Relaxed surfaces of Cu6ZnGa3 (P21/m)

Miller indices refer to the conventional cell with roughly a = 7.1 Å, b = 4.3 Å, c = 9.3 Å, beta = 109.8°. A slab's termination, or an adsorbate's site, needn't be the most stable one. Unless it was free, the lattice is the bulk crystal's, which may come from another functional.

A (010) slab (24 Cu, 12 Ga and 4 Zn atoms), relaxed in RPBE:
40
Lattice="7.2076 0 0 -3.2609 8.8204 0 0 0 20.5982" pbc="T T F"
Ga 4.692 3.192 6.752
Ga 0.423 6.794 6.766
Zn 2.539 4.982 6.935
Cu 1.994 2.367 7.046
Cu -0.05 4.147 7.032
Cu -2.172 5.886 7.015
Ga -1.787 8.584 6.968
Cu 4.121 0.549 7.063
Cu -0.527 1.513 7.119
Cu 2.933 7.623 7.077
Ga 3.524 2.034 9.127
Ga -0.715 5.595 9.133
Ga 5.704 0.236 9.195
Cu 6.076 2.965 9.247
Zn 1.397 3.794 9.187
Cu 3.994 4.682 9.218
Cu 1.919 6.427 9.244
Cu 4.477 7.306 9.203
Cu 0.989 1.171 9.257
Cu -0.204 8.192 9.267
Cu 4.151 0.629 11.331
Cu 2.958 7.649 11.341
Cu -0.53 1.514 11.395
Cu 2.028 2.394 11.355
Cu -0.047 4.139 11.38
Zn 2.55 5.026 11.411
Cu -2.129 5.855 11.352
Ga -1.758 8.584 11.404
Ga 4.662 3.226 11.465
Ga 0.423 6.786 11.471
Cu 1.014 1.197 13.521
Cu 4.474 7.307 13.48
Cu -0.175 8.271 13.535
Ga 5.734 0.237 13.631
Cu 6.119 2.934 13.583
Cu 3.997 4.673 13.567
Cu 1.953 6.454 13.552
Zn 1.408 3.838 13.663
Ga 3.523 2.026 13.832
Ga -0.746 5.629 13.846

A (010) slab with O added as an adsorbate (24 Cu, 12 Ga, 1 O and 4 Zn atoms), relaxed in RPBE with the first 20 atoms held:
41
Lattice="7.2076 0 0 -3.2609 8.8204 0 0 0 20.5982" pbc="T T F"
Ga 4.692 3.192 5.502
Ga 0.423 6.794 5.516
Zn 2.539 4.982 5.685
Ga -1.787 8.584 5.718
Cu 4.121 0.549 5.813
Cu 1.994 2.367 5.796
Cu -0.05 4.147 5.782
Cu -2.172 5.886 5.765
Cu 2.933 7.623 5.827
Cu -0.527 1.513 5.869
Ga 5.704 0.236 7.945
Ga 3.524 2.034 7.877
Zn 1.397 3.794 7.937
Ga -0.715 5.595 7.883
Cu 0.989 1.171 8.007
Cu 6.076 2.965 7.997
Cu 3.994 4.682 7.968
Cu 1.919 6.427 7.994
Cu 4.477 7.306 7.953
Cu -0.204 8.192 8.017
Cu 4.131 0.639 10.068
Cu -0.569 1.539 10.148
Cu 2.037 2.376 10.101
Cu -0.025 4.18 10.089
Zn 2.563 5.015 10.13
Cu -2.144 5.873 10.096
Cu 2.928 7.678 10.115
Ga 4.644 3.221 10.226
Ga 0.428 6.807 10.226
Ga -1.758 8.603 10.16
Cu 0.995 1.325 12.226
Cu 2.011 6.43 12.249
Cu 4.47 7.337 12.23
Cu -1.033 3.105 12.257
Cu 4.045 4.735 12.314
Cu -0.238 8.193 12.306
Zn 1.405 3.921 12.423
Ga 5.902 0.27 12.477
Ga -0.744 5.679 12.626
Ga 3.429 2.263 12.717
O 4.241 0.656 13.371

A (010) slab with O added as an adsorbate (24 Cu, 12 Ga, 1 O and 4 Zn atoms), relaxed in RPBE with the first 20 atoms held:
41
Lattice="7.2076 0 0 -3.2609 8.8204 0 0 0 20.5982" pbc="T T F"
Ga 4.692 3.192 5.502
Ga 0.423 6.794 5.516
Zn 2.539 4.982 5.685
Ga -1.787 8.584 5.718
Cu 4.121 0.549 5.813
Cu 1.994 2.367 5.796
Cu -0.05 4.147 5.782
Cu -2.172 5.886 5.765
Cu 2.933 7.623 5.827
Cu -0.527 1.513 5.869
Ga 5.704 0.236 7.945
Ga 3.524 2.034 7.877
Zn 1.397 3.794 7.937
Ga -0.715 5.595 7.883
Cu 0.989 1.171 8.007
Cu 6.076 2.965 7.997
Cu 3.994 4.682 7.968
Cu 1.919 6.427 7.994
Cu 4.477 7.306 7.953
Cu -0.204 8.192 8.017
Cu 4.139 0.642 10.095
Cu -0.545 1.479 10.096
Cu 2.014 2.404 10.142
Cu -2.117 5.858 10.081
Cu 2.951 7.602 10.147
Ga -1.765 8.582 10.116
Ga 4.64 3.23 10.163
Cu -0.058 4.124 10.157
Zn 2.545 5.018 10.184
Ga 0.418 6.76 10.248
Cu -2.703 7.339 12.244
Cu -0.225 8.36 12.216
Cu 0.969 1.161 12.254
Cu 6.038 2.758 12.257
Cu 4.171 4.645 12.254
Ga 5.729 0.204 12.394
Zn 1.399 3.682 12.434
Cu 2.043 6.513 12.391
Ga 3.531 2.028 12.613
Ga -0.877 5.813 12.934
O 0.853 5.272 13.443

A (010) slab with O added as an adsorbate (24 Cu, 12 Ga, 1 O and 4 Zn atoms), relaxed in RPBE with the first 20 atoms held:
41
Lattice="7.2076 0 0 -3.2609 8.8204 0 0 0 20.5982" pbc="T T F"
Ga 4.692 3.192 5.502
Ga 0.423 6.794 5.516
Zn 2.539 4.982 5.685
Ga -1.787 8.584 5.718
Cu 4.121 0.549 5.813
Cu 1.994 2.367 5.796
Cu -0.05 4.147 5.782
Cu -2.172 5.886 5.765
Cu 2.933 7.623 5.827
Cu -0.527 1.513 5.869
Ga 5.704 0.236 7.945
Ga 3.524 2.034 7.877
Zn 1.397 3.794 7.937
Ga -0.715 5.595 7.883
Cu 0.989 1.171 8.007
Cu 6.076 2.965 7.997
Cu 3.994 4.682 7.968
Cu 1.919 6.427 7.994
Cu 4.477 7.306 7.953
Cu -0.204 8.192 8.017
Cu 4.132 0.628 10.079
Cu 2.032 2.403 10.136
Cu -0.036 4.127 10.113
Zn 2.528 5.034 10.145
Cu -2.127 5.827 10.117
Cu 2.973 7.675 10.06
Ga -1.747 8.568 10.119
Cu -0.522 1.538 10.154
Ga 4.681 3.227 10.236
Ga 0.395 6.752 10.237
Cu 1.073 1.127 12.222
Cu 1.997 6.575 12.23
Cu 4.472 7.327 12.225
Cu 3.973 4.735 12.26
Cu -0.101 8.291 12.293
Ga 5.776 0.27 12.361
Cu 6.071 2.832 12.431
Zn 1.539 3.816 12.458
Ga 3.557 2.027 12.592
Ga -0.83 5.887 12.88
O -0.107 4.247 13.438

A (010) slab with S added as an adsorbate (24 Cu, 12 Ga, 1 S and 4 Zn atoms), relaxed in RPBE with the first 20 atoms held:
41
Lattice="7.2076 0 0 -3.2609 8.8204 0 0 0 20.5982" pbc="T T F"
Ga 4.692 3.192 5.502
Ga 0.423 6.794 5.516
Zn 2.539 4.982 5.685
Ga -1.787 8.584 5.718
Cu 4.121 0.549 5.813
Cu 1.994 2.367 5.796
Cu -0.05 4.147 5.782
Cu -2.172 5.886 5.765
Cu 2.933 7.623 5.827
Cu -0.527 1.513 5.869
Ga 5.704 0.236 7.945
Ga 3.524 2.034 7.877
Zn 1.397 3.794 7.937
Ga -0.715 5.595 7.883
Cu 0.989 1.171 8.007
Cu 6.076 2.965 7.997
Cu 3.994 4.682 7.968
Cu 1.919 6.427 7.994
Cu 4.477 7.306 7.953
Cu -0.204 8.192 8.017
Cu 4.134 0.63 10.046
Cu -0.544 1.51 10.107
Cu -2.145 5.846 10.105
Cu 2.927 7.631 10.1
Ga -1.76 8.599 10.115
Cu 2.047 2.42 10.162
Ga 4.661 3.245 10.226
Cu 0 4.127 10.192
Zn 2.557 5.024 10.176
Ga 0.433 6.759 10.221
Cu 4.485 7.349 12.174
Ga 5.745 0.263 12.339
Cu 1.018 1.144 12.256
Cu 6.094 2.879 12.338
Cu -0.209 8.226 12.253
Cu 4.078 4.626 12.378
Cu 1.913 6.585 12.384
Ga 3.562 1.928 12.526
Zn 1.297 3.674 12.569
Ga -0.765 5.626 12.563
S 2.506 5.078 13.959

A (010) slab with S added as an adsorbate (24 Cu, 12 Ga, 1 S and 4 Zn atoms), relaxed in RPBE with the first 20 atoms held:
41
Lattice="7.2076 0 0 -3.2609 8.8204 0 0 0 20.5982" pbc="T T F"
Ga 4.692 3.192 5.502
Ga 0.423 6.794 5.516
Zn 2.539 4.982 5.685
Ga -1.787 8.584 5.718
Cu 4.121 0.549 5.813
Cu 1.994 2.367 5.796
Cu -0.05 4.147 5.782
Cu -2.172 5.886 5.765
Cu 2.933 7.623 5.827
Cu -0.527 1.513 5.869
Ga 5.704 0.236 7.945
Ga 3.524 2.034 7.877
Zn 1.397 3.794 7.937
Ga -0.715 5.595 7.883
Cu 0.989 1.171 8.007
Cu 6.076 2.965 7.997
Cu 3.994 4.682 7.968
Cu 1.919 6.427 7.994
Cu 4.477 7.306 7.953
Cu -0.204 8.192 8.017
Cu 4.133 0.638 10.087
Cu -0.548 1.489 10.1
Cu 2.015 2.399 10.137
Ga 4.641 3.223 10.149
Cu -2.129 5.859 10.093
Cu 2.938 7.609 10.136
Ga -1.77 8.585 10.094
Cu -0.054 4.134 10.174
Zn 2.533 5.021 10.168
Ga 0.425 6.764 10.251
Cu 0.985 1.153 12.245
Cu 4.094 4.63 12.23
Cu 4.477 7.381 12.216
Cu -0.235 8.327 12.21
Cu 6.062 2.824 12.252
Ga 5.729 0.246 12.368
Zn 1.435 3.662 12.381
Cu 2.039 6.529 12.373
Ga 3.559 1.985 12.58
Ga -0.956 5.78 12.819
S 0.998 5.28 14

A (010) slab with S added as an adsorbate (24 Cu, 12 Ga, 1 S and 4 Zn atoms), relaxed in RPBE with the first 20 atoms held:
41
Lattice="7.2076 0 0 -3.2609 8.8204 0 0 0 20.5982" pbc="T T F"
Ga 4.692 3.192 5.502
Ga 0.423 6.794 5.516
Zn 2.539 4.982 5.685
Ga -1.787 8.584 5.718
Cu 4.121 0.549 5.813
Cu 1.994 2.367 5.796
Cu -0.05 4.147 5.782
Cu -2.172 5.886 5.765
Cu 2.933 7.623 5.827
Cu -0.527 1.513 5.869
Ga 5.704 0.236 7.945
Ga 3.524 2.034 7.877
Zn 1.397 3.794 7.937
Ga -0.715 5.595 7.883
Cu 0.989 1.171 8.007
Cu 6.076 2.965 7.997
Cu 3.994 4.682 7.968
Cu 1.919 6.427 7.994
Cu 4.477 7.306 7.953
Cu -0.204 8.192 8.017
Cu 4.087 0.628 10.135
Cu -0.561 1.518 10.123
Cu 2.015 2.417 10.11
Cu -0.038 4.132 10.104
Zn 2.544 5.033 10.122
Cu 2.976 7.66 10.124
Ga -1.763 8.585 10.138
Ga 4.653 3.226 10.169
Cu -2.12 5.875 10.165
Ga 0.403 6.81 10.236
Cu 0.982 1.299 12.207
Cu 1.973 6.434 12.247
Cu 6.1 2.925 12.319
Cu 3.999 4.662 12.255
Cu 4.376 7.392 12.279
Ga 5.702 0.309 12.35
Zn 1.479 3.846 12.427
Cu -0.081 8.412 12.389
Ga 3.548 2.12 12.606
Ga -0.644 5.404 12.645
S -1.283 7.229 13.94
